Relaxed surfaces of CaRb6F8 (Fm-3m)

Miller indices refer to the conventional cell with roughly a = 11.1 Å. A slab's termination, or an adsorbate's site, needn't be the most stable one. Unless it was free, the lattice is the bulk crystal's, which may come from another functional.

A (100) slab (2 Ca, 16 F and 12 Rb atoms), relaxed in r2SCAN with the first 15 atoms held:
30
Lattice="7.8688 0 0 0 7.8688 0 0 0 24.7542" pbc="T T F"
F 0 0 10.224
F 3.934 0 10.732
Rb 1.967 1.967 10.732
Rb 5.902 1.967 10.732
F 0 3.934 10.732
Rb 1.967 5.902 10.732
Rb 5.902 5.902 10.732
F 3.934 3.934 11.24
Rb 3.934 0 13.514
F 2.326 2.326 13.514
F 5.542 2.326 13.514
Rb 0 3.934 13.514
Ca 3.934 3.934 13.514
F 2.326 5.542 13.514
F 5.542 5.542 13.514
Rb 3.934 0 7.84
Rb 0 3.934 7.84
F 1.57 1.57 7.964
F 6.299 1.57 7.964
F 1.57 6.299 7.964
F 6.299 6.299 7.964
Ca 0 0 8.066
F 3.934 3.934 15.8
Rb 1.929 1.929 16.234
Rb 5.939 1.929 16.234
Rb 1.929 5.939 16.234
Rb 5.939 5.939 16.234
F 3.934 0 16.267
F 0 3.934 16.267
F 0 0 16.446

A (110) slab (3 Ca, 24 F and 18 Rb atoms), relaxed in r2SCAN:
45
Lattice="7.8688 0 0 0 11.1281 0 0 0 27.7031" pbc="T T F"
Rb 5.629 2.971 8.026
Rb 2.24 8.158 8.026
F 5.563 5.461 8.398
F 2.306 5.668 8.398
F 7.588 2.631 9.777
Rb 0 5.564 9.811
F 0.28 8.497 9.777
Ca 3.934 5.564 9.929
F 4.013 3.28 10.031
F 3.856 7.848 10.031
Rb 0 0 10.102
F 2.307 5.519 11.554
F 5.562 5.609 11.554
Rb 1.942 2.799 11.747
Rb 5.927 8.329 11.747
Rb 5.922 2.875 11.98
Rb 1.946 8.253 11.98
F 1.599 0.007 12.232
F 6.27 11.121 12.232
Ca 0 0 13.852
Rb 3.934 0 13.852
F 0 2.259 13.852
F 3.934 2.771 13.852
Rb 3.934 5.564 13.852
F 3.934 8.358 13.852
F 0 8.869 13.852
F 6.27 0.007 15.471
F 1.599 11.121 15.471
Rb 1.946 2.875 15.723
Rb 5.922 8.253 15.723
Rb 5.927 2.799 15.956
Rb 1.942 8.329 15.956
F 5.562 5.519 16.149
F 2.307 5.609 16.149
Rb 0 0 17.601
F 3.856 3.28 17.672
F 4.013 7.848 17.672
Ca 3.934 5.564 17.774
F 0.28 2.631 17.926
Rb 0 5.564 17.892
F 7.588 8.497 17.926
F 2.306 5.461 19.305
F 5.563 5.668 19.305
Rb 2.24 2.971 19.677
Rb 5.629 8.158 19.677

A (511) slab (5 Ca, 40 F and 30 Rb atoms), relaxed in r2SCAN with the first 33 atoms held:
75
Lattice="7.8688 0 0 -3.9344 20.4436 0 0 0 28.6518" pbc="T T F"
F 0 3.029 12.135
F -1.608 13.596 12.233
F 1.608 13.596 12.233
F 3.934 2.89 12.624
Rb 1.967 4.922 12.671
Rb 5.902 4.922 12.671
F 0 6.953 12.717
Ca 0 15.143 12.671
Rb 3.934 15.143 12.671
F -1.608 16.691 13.108
F 1.608 16.691 13.108
F 3.934 6.815 13.206
Rb 1.967 8.707 13.742
Rb 5.902 8.707 13.742
Rb 0 18.929 13.742
F 0 10.6 14.277
F 2.326 0.724 14.375
F 5.542 0.724 14.375
Rb 0 2.272 14.812
Ca 3.934 2.272 14.812
F 3.934 10.462 14.766
Rb -1.967 12.493 14.812
Rb 1.967 12.493 14.812
F 0 14.525 14.859
F 2.326 3.819 15.25
F 5.542 3.819 15.25
F 3.934 14.386 15.348
Rb 3.934 6.057 15.883
Rb -1.967 16.279 15.883
Rb 1.967 16.279 15.883
F 0 18.172 16.419
F 2.326 8.296 16.516
F 5.542 8.296 16.516
F -2.224 19.237 8.149
F 2.224 19.237 8.149
Rb 3.934 0.317 8.219
Ca 0 0.05 8.626
F 1.526 1.681 8.943
F 6.343 1.681 8.943
Rb 0 3.905 9.338
F 1.589 6.139 10.157
F 6.28 6.139 10.157
Rb -1.869 17.794 10.35
Rb 1.868 17.794 10.35
Rb 3.934 7.659 10.392
F 0 15.955 10.627
Ca 0 7.602 10.653
F 3.934 19.762 10.736
F -1.572 9.129 11.036
F 1.572 9.129 11.036
F 0 19.693 11.061
Rb 0 11.53 11.307
Rb 1.982 1.131 11.57
Rb 5.886 1.131 11.57
F 3.934 17.94 16.793
Rb -2.025 19.995 16.832
Rb 2.024 19.995 16.833
Rb 0 9.788 16.863
Ca 3.934 9.804 16.91
F 3.934 1.613 17.028
F 0 1.469 17.481
F 2.335 11.362 17.474
F 5.534 11.362 17.474
Rb 1.936 3.372 17.947
Rb 5.932 3.372 17.947
Rb 3.934 13.485 18.013
F 3.934 5.272 18.545
F 0 5.192 18.711
Rb 1.913 7.055 18.96
Rb 5.956 7.055 18.96
F 3.934 9.115 19.138
F 0 9.063 19.607
Rb -2.039 10.772 20.107
Rb 2.039 10.771 20.107
F 3.934 12.526 20.435

A (210) slab (5 Ca, 40 F and 30 Rb atoms), relaxed in r2SCAN with the first 29 atoms held:
75
Lattice="11.1281 0 0 -5.564 12.4416 0 0 0 27.7791" pbc="T T F"
Rb 2.782 3.732 11.91
Rb 8.346 3.732 11.91
F -2.274 9.953 11.91
Ca 0 9.953 11.91
F 2.274 9.953 11.91
F 0 3.505 12.364
F 0 11.987 12.927
Rb 2.782 0 13.154
Rb 8.346 0 13.154
F -2.782 6.221 13.154
Rb 0 6.221 13.154
F 2.782 6.221 13.154
Rb 5.564 6.221 13.154
F 0 0.454 13.381
F 0 8.936 13.944
Ca 0 2.488 14.398
F 2.274 2.488 14.398
F 8.854 2.488 14.398
Rb -2.782 8.709 14.398
Rb 2.782 8.709 14.398
F 5.564 8.482 14.852
F 0 4.522 15.415
Rb 2.782 4.977 15.642
Rb 8.346 4.977 15.642
F -2.782 11.197 15.642
Rb 0 11.197 15.642
F 2.782 11.197 15.642
Rb 5.564 11.197 15.642
F 5.564 5.431 15.869
Rb 2.599 2.804 8.166
Rb 8.529 2.804 8.166
Rb 0 8.735 8.232
F -2.758 8.846 8.238
F 2.758 8.846 8.238
Rb 5.564 8.807 8.195
F 0 2.549 8.251
F 5.564 2.996 8.408
F 5.564 11.15 9.404
F 3.366 4.965 9.503
F 7.762 4.965 9.503
Rb -2.875 11.17 9.53
Rb 2.875 11.17 9.53
Ca 5.564 4.839 9.614
F 0 10.948 9.853
F 5.564 6.967 10.284
F 2.814 1.314 10.527
F 8.314 1.314 10.527
Rb 0 1.219 10.603
Rb 5.564 1.195 10.6
Rb -2.77 7.447 10.569
Rb 2.77 7.447 10.569
F 0 7.935 10.861
F 5.564 3.888 11.581
F 0 1.458 16.437
F -3.285 7.48 16.944
F 3.285 7.48 16.944
Ca 5.564 7.468 16.926
Rb 2.716 1.283 16.996
Rb 8.412 1.283 16.996
F 5.564 1.051 17.36
F 5.564 9.535 17.815
Rb 0 3.693 18.136
F 2.802 3.804 18.091
Rb 5.564 3.792 18.067
F 8.326 3.804 18.091
Rb -2.88 9.957 18.155
Rb 2.88 9.957 18.155
F 0 10.281 18.221
F 5.564 6.356 18.89
Ca 0 12.215 19.101
Rb -2.646 6.19 19.299
Rb 2.646 6.19 19.299
F -2.118 12.311 19.355
F 2.118 12.311 19.355
F 0 5.948 19.491
